Relaxed crystal structures

MnRhSb (P4/nmm), relaxed in PBE:
{"group": "P4/nmm", "origin": 2, "cell": {"a": 4.084, "c": 6.366}, "sites": [["Mn", "2c", 0.25, 0.25, 0.2875], ["Rh", "2a", 0.75, 0.25, 0], ["Sb", "2c", 0.25, 0.25, 0.715]]}

MnCoGe (P4/nmm), relaxed in PBE:
{"group": "P4/nmm", "origin": 2, "cell": {"a": 3.7, "c": 5.926}, "sites": [["Mn", "2c", 0.25, 0.25, 0.3195], ["Co", "2a", 0.75, 0.25, 0], ["Ge", "2c", 0.25, 0.25, 0.7472]]}

MnCuSb (P4/nmm), relaxed in PBE:
{"group": "P4/nmm", "origin": 2, "cell": {"a": 4.045, "c": 6.438}, "sites": [["Mn", "2c", 0.25, 0.25, 0.2858], ["Cu", "2a", 0.75, 0.25, 0], ["Sb", "2c", 0.25, 0.25, 0.7146]]}

MnNiAs (P4/nmm), relaxed in PBE:
{"group": "P4/nmm", "origin": 2, "cell": {"a": 3.685, "c": 6}, "sites": [["Mn", "2c", 0.25, 0.25, 0.3409], ["Ni", "2a", 0.75, 0.25, 0], ["As", "2c", 0.25, 0.25, 0.7424]]}

FeNiAs (P4/nmm), relaxed in PBE:
{"group": "P4/nmm", "origin": 2, "cell": {"a": 3.566, "c": 6.062}, "sites": [["Fe", "2c", 0.25, 0.25, 0.3576], ["Ni", "2a", 0.75, 0.25, 0], ["As", "2c", 0.25, 0.25, 0.7398]]}

CrPdAs (P4/nmm), relaxed in PBE:
{"group": "P4/nmm", "origin": 2, "cell": {"a": 3.82, "c": 6.474}, "sites": [["Cr", "2c", 0.25, 0.25, 0.3483], ["Pd", "2a", 0.75, 0.25, 0], ["As", "2c", 0.25, 0.25, 0.7225]]}

MnCoAs (P4/nmm), relaxed in PBE:
{"group": "P4/nmm", "origin": 2, "cell": {"a": 3.701, "c": 5.847}, "sites": [["Mn", "2c", 0.25, 0.25, 0.3335], ["Co", "2a", 0.75, 0.25, 0], ["As", "2c", 0.25, 0.25, 0.7492]]}

CrCoAs (P4/nmm), relaxed in PBE:
{"group": "P4/nmm", "origin": 2, "cell": {"a": 3.631, "c": 6.034}, "sites": [["Cr", "2c", 0.25, 0.25, 0.3456], ["Co", "2a", 0.75, 0.25, 0], ["As", "2c", 0.25, 0.25, 0.7521]]}
